Relaxed point defects in AgGaTe2 (I-42d)

Each is one defect in a periodic cell, named by the atoms that it adds and removes. Nearby atoms may have rearranged, and its site needn't be the most stable one. Unless it was free, the lattice is the bulk crystal's, which may come from another functional.

One interstitial H atom (Ag2Ga2HTe4), relaxed in r2SCAN+rVV10 with the lattice free:
9
Lattice="-6.2848 -0.2166 -0.0351 -3.0649 2.9612 -5.8428 12.1981 -12.1507 11.5599" pbc="T T T"
H -7.944 1.661 -4.503
Te -4.653 1.47 -4.388
Ag -3.349 0.014 -2.36
Ga -3.003 -3.181 0.005
Te 1.554 -4.317 1.591
Te 4.608 -4.935 4.206
Te 1.497 -7.905 4.478
Ag 3.52 -9.345 5.736
Ga 5.31 -9.717 8.059
